Relaxed structures: P4/mmm FeNi(100) on Cmcm YGe(010)

6 cells of FeNi(100) on 3 of YGe(010), with [011] along [100]; the film is strained by −1.2% and −3.4% in the plane and +2.5% along its normal. The learned potential PET-MAD placed the film on the substrate, for up to three pairs of terminations. DFT then relaxed up to 6 Å on each side of the interface, with the rest of the substrate held and the rest of the film rigid, and the same atoms of each slab alone.

The interface (30 Fe, 18 Ge, 30 Ni and 18 Y atoms), relaxed in r2SCAN+rVV10:
96
Lattice="0 4.2763 0 -11.8267 0 0 0 0 40.96" pbc="T T F"
Ge -10.847 4.275 6.81
Ge -6.905 4.275 6.81
Ge -2.963 4.275 6.81
Y -8.877 2.137 7.039
Y -4.934 2.137 7.039
Y -0.992 2.137 7.039
Y -10.842 4.274 9.63
Y -6.9 4.274 9.63
Y -2.958 4.274 9.63
Ge -8.871 2.138 10.249
Ge -4.928 2.138 10.249
Ge -0.986 2.138 10.249
Ge -10.841 2.138 12.02
Ge -6.899 2.138 12.02
Ge -2.957 2.138 12.02
Y -8.87 0 12.595
Y -4.928 0 12.595
Y -0.986 0 12.595
Y -10.841 2.138 14.979
Y -6.899 2.138 14.979
Y -2.957 2.138 14.979
Ge -8.87 0 15.554
Ge -4.928 0 15.554
Ge -0.986 0 15.554
Ge -2.931 4.27 17.298
Ge -10.835 0.008 17.428
Ge -6.934 0.012 17.367
Y -4.94 2.133 17.829
Y -0.981 2.124 17.974
Y -8.869 2.174 18.031
Y -2.949 4.128 20.26
Y -10.914 0.096 20.521
Y -6.795 0.095 20.452
Ge -4.779 2.048 20.542
Ge -1.168 1.987 21.157
Ge -8.856 2.439 21.193
Ni -3.27 1.228 22.516
Ni -1.239 3.975 22.527
Ni -11.073 2.341 22.556
Ni -9.194 0.673 22.652
Ni -5.291 2.449 22.687
Ni -7.301 3.601 22.825
Fe -5.237 0.286 23.794
Fe -1.291 1.774 23.819
Fe -3.253 3.28 23.763
Fe -11.167 0.219 23.882
Fe -7.233 1.527 23.868
Fe -9.234 2.92 23.932
Ni -3.271 1.048 25.101
Ni -5.25 2.423 25.145
Ni -1.312 3.869 25.138
Ni -9.223 0.873 25.202
Ni -11.193 2.367 25.18
Ni -7.235 3.768 25.23
Fe -5.253 0.281 26.41
Fe -7.234 1.658 26.447
Fe -1.332 1.704 26.433
Fe -3.291 3.147 26.397
Fe -11.192 0.239 26.467
Fe -9.214 3.058 26.475
Ni -9.213 0.951 27.722
Ni -3.298 0.984 27.689
Ni -11.193 2.386 27.722
Ni -5.26 2.409 27.695
Ni -7.231 3.817 27.724
Ni -1.339 3.826 27.706
Fe -11.185 0.259 28.98
Fe -5.272 0.259 28.98
Fe -7.243 1.684 28.98
Fe -1.329 1.684 28.98
Fe -9.214 3.109 28.98
Fe -3.3 3.109 28.98
Ni -9.214 0.971 30.26
Ni -3.3 0.971 30.26
Ni -11.185 2.397 30.26
Ni -5.272 2.397 30.26
Ni -7.243 3.822 30.26
Ni -1.329 3.822 30.26
Fe -11.185 0.259 31.541
Fe -5.272 0.259 31.541
Fe -7.243 1.684 31.541
Fe -1.329 1.684 31.541
Fe -9.214 3.109 31.541
Fe -3.3 3.109 31.541
Ni -9.214 0.971 32.821
Ni -3.3 0.971 32.821
Ni -11.185 2.397 32.821
Ni -5.272 2.397 32.821
Ni -7.243 3.822 32.821
Ni -1.329 3.822 32.821
Fe -11.185 0.259 34.102
Fe -5.272 0.259 34.102
Fe -7.243 1.684 34.102
Fe -1.329 1.684 34.102
Fe -9.214 3.109 34.102
Fe -3.3 3.109 34.102

The strained slab of P4/mmm FeNi(100) alone (30 Fe and 30 Ni atoms), relaxed in r2SCAN+rVV10:
60
Lattice="0 4.2763 0 -11.8267 0 0 0 0 25.6" pbc="T T F"
Ni -9.499 1.132 7.115
Ni -3.585 1.132 7.115
Ni -11.47 2.557 7.115
Ni -5.556 2.557 7.115
Ni -7.528 3.983 7.115
Ni -1.614 3.983 7.115
Fe -11.47 0.419 8.281
Fe -5.557 0.419 8.281
Fe -7.528 1.845 8.281
Fe -1.614 1.845 8.281
Fe -9.499 3.27 8.281
Fe -3.586 3.27 8.281
Ni -9.499 1.132 9.607
Ni -3.585 1.132 9.607
Ni -11.47 2.558 9.607
Ni -5.556 2.558 9.607
Ni -7.528 3.983 9.607
Ni -1.614 3.983 9.607
Fe -11.47 0.419 10.896
Fe -5.556 0.419 10.896
Fe -7.528 1.845 10.896
Fe -1.614 1.845 10.896
Fe -9.499 3.27 10.896
Fe -3.585 3.27 10.896
Ni -9.499 1.132 12.164
Ni -3.585 1.132 12.164
Ni -11.47 2.558 12.164
Ni -5.557 2.558 12.164
Ni -7.528 3.983 12.164
Ni -1.614 3.983 12.164
Fe -11.47 0.419 13.44
Fe -5.557 0.419 13.44
Fe -7.528 1.845 13.44
Fe -1.614 1.845 13.44
Fe -9.499 3.27 13.44
Fe -3.586 3.27 13.44
Ni -9.499 1.132 14.721
Ni -3.586 1.132 14.721
Ni -11.47 2.558 14.721
Ni -5.557 2.558 14.721
Ni -7.528 3.983 14.721
Ni -1.614 3.983 14.721
Fe -11.47 0.419 16.001
Fe -5.557 0.419 16.001
Fe -7.528 1.845 16.001
Fe -1.614 1.845 16.001
Fe -9.499 3.27 16.001
Fe -3.586 3.27 16.001
Ni -9.499 1.132 17.282
Ni -3.586 1.132 17.282
Ni -11.47 2.558 17.282
Ni -5.557 2.558 17.282
Ni -7.528 3.983 17.282
Ni -1.614 3.983 17.282
Fe -11.47 0.419 18.563
Fe -5.557 0.419 18.563
Fe -7.528 1.845 18.563
Fe -1.614 1.845 18.563
Fe -9.499 3.27 18.563
Fe -3.586 3.27 18.563

The interface (30 Fe, 18 Ge, 30 Ni and 18 Y atoms), relaxed in r2SCAN+rVV10:
96
Lattice="0 4.2763 0 -11.8267 0 0 0 0 40.96" pbc="T T F"
Ge -10.847 4.275 6.694
Ge -6.905 4.275 6.694
Ge -2.963 4.275 6.694
Y -8.877 2.137 6.923
Y -4.934 2.137 6.923
Y -0.992 2.137 6.923
Y -10.842 4.274 9.514
Y -6.9 4.274 9.514
Y -2.958 4.274 9.514
Ge -8.871 2.138 10.133
Ge -4.928 2.138 10.133
Ge -0.986 2.138 10.133
Ge -10.841 2.138 11.904
Ge -6.899 2.138 11.904
Ge -2.957 2.138 11.904
Y -8.87 0 12.479
Y -4.928 0 12.479
Y -0.986 0 12.479
Y -10.841 2.138 14.863
Y -6.899 2.138 14.863
Y -2.957 2.138 14.863
Ge -8.87 0 15.437
Ge -4.928 0 15.437
Ge -0.986 0 15.437
Ge -6.926 0.008 17.248
Ge -2.93 4.266 17.205
Ge -10.843 0.004 17.286
Y -4.933 2.134 17.722
Y -0.984 2.119 17.87
Y -8.874 2.164 17.877
Y -2.961 4.137 20.192
Y -6.833 0.113 20.326
Y -10.895 0.07 20.362
Ge -4.84 2.086 20.449
Ge -8.898 2.359 20.906
Ge -1.111 1.971 21.069
Fe -10.949 2.303 22.602
Fe -1.182 3.928 22.632
Fe -9.056 0.688 22.689
Fe -3.17 1.111 22.673
Fe -5.199 2.31 22.746
Fe -7.285 3.393 22.842
Ni -11.07 0.172 23.927
Ni -5.209 0.157 23.871
Ni -1.17 1.737 23.866
Ni -3.173 3.177 23.863
Ni -7.193 1.403 23.998
Ni -9.182 2.903 24.056
Fe -3.216 0.97 25.132
Fe -5.186 2.32 25.194
Fe -1.247 3.814 25.195
Fe -9.151 0.807 25.284
Fe -11.133 2.301 25.273
Fe -7.165 3.643 25.274
Ni -3.221 3.071 26.444
Ni -11.131 0.165 26.515
Ni -5.188 0.194 26.455
Ni -7.178 1.56 26.512
Ni -1.272 1.628 26.474
Ni -9.161 2.981 26.543
Fe -3.24 0.905 27.733
Fe -5.203 2.328 27.734
Fe -9.153 0.868 27.796
Fe -11.136 2.308 27.803
Fe -7.17 3.728 27.773
Fe -1.277 3.75 27.768
Ni -11.127 0.177 29.029
Ni -5.214 0.177 29.029
Ni -7.185 1.603 29.029
Ni -1.272 1.603 29.029
Ni -9.156 3.028 29.029
Ni -3.243 3.028 29.029
Fe -9.156 0.89 30.309
Fe -3.243 0.89 30.309
Fe -11.127 2.316 30.309
Fe -5.214 2.316 30.309
Fe -7.185 3.741 30.309
Fe -1.272 3.741 30.309
Ni -11.127 0.177 31.59
Ni -5.214 0.177 31.59
Ni -7.185 1.603 31.59
Ni -1.272 1.603 31.59
Ni -9.156 3.028 31.59
Ni -3.243 3.028 31.59
Fe -9.156 0.89 32.871
Fe -3.243 0.89 32.871
Fe -11.127 2.316 32.871
Fe -5.214 2.316 32.871
Fe -7.185 3.741 32.871
Fe -1.272 3.741 32.871
Ni -11.127 0.177 34.151
Ni -5.214 0.177 34.151
Ni -7.185 1.603 34.151
Ni -1.272 1.603 34.151
Ni -9.156 3.028 34.151
Ni -3.243 3.028 34.151

The strained slab of P4/mmm FeNi(100) alone (30 Fe and 30 Ni atoms), relaxed in r2SCAN+rVV10:
60
Lattice="0 4.2763 0 -11.8267 0 0 0 0 25.6" pbc="T T F"
Fe -9.151 1.045 7.173
Fe -3.238 1.045 7.173
Fe -11.122 2.471 7.173
Fe -5.209 2.471 7.173
Fe -7.18 3.896 7.173
Fe -1.266 3.896 7.173
Ni -11.122 0.333 8.31
Ni -5.209 0.333 8.31
Ni -7.18 1.758 8.31
Ni -1.267 1.758 8.31
Ni -9.151 3.183 8.31
Ni -3.238 3.183 8.31
Fe -9.151 1.045 9.602
Fe -3.237 1.045 9.602
Fe -11.122 2.471 9.602
Fe -5.209 2.471 9.602
Fe -7.18 3.896 9.602
Fe -1.266 3.896 9.602
Ni -11.122 0.333 10.883
Ni -5.209 0.333 10.883
Ni -7.18 1.758 10.883
Ni -1.266 1.758 10.883
Ni -9.151 3.183 10.883
Ni -3.237 3.183 10.883
Fe -9.151 1.045 12.157
Fe -3.237 1.045 12.157
Fe -11.122 2.471 12.157
Fe -5.208 2.471 12.157
Fe -7.18 3.896 12.157
Fe -1.266 3.896 12.157
Ni -11.121 0.332 13.44
Ni -5.208 0.332 13.44
Ni -7.179 1.758 13.44
Ni -1.266 1.758 13.44
Ni -9.15 3.183 13.44
Ni -3.237 3.183 13.44
Fe -9.15 1.045 14.721
Fe -3.237 1.045 14.721
Fe -11.121 2.47 14.721
Fe -5.208 2.47 14.721
Fe -7.179 3.896 14.721
Fe -1.266 3.896 14.721
Ni -11.121 0.332 16.001
Ni -5.208 0.332 16.001
Ni -7.179 1.758 16.001
Ni -1.266 1.758 16.001
Ni -9.15 3.183 16.001
Ni -3.237 3.183 16.001
Fe -9.15 1.045 17.282
Fe -3.237 1.045 17.282
Fe -11.121 2.47 17.282
Fe -5.208 2.47 17.282
Fe -7.179 3.896 17.282
Fe -1.266 3.896 17.282
Ni -11.121 0.332 18.563
Ni -5.208 0.332 18.563
Ni -7.179 1.758 18.563
Ni -1.266 1.758 18.563
Ni -9.15 3.183 18.563
Ni -3.237 3.183 18.563
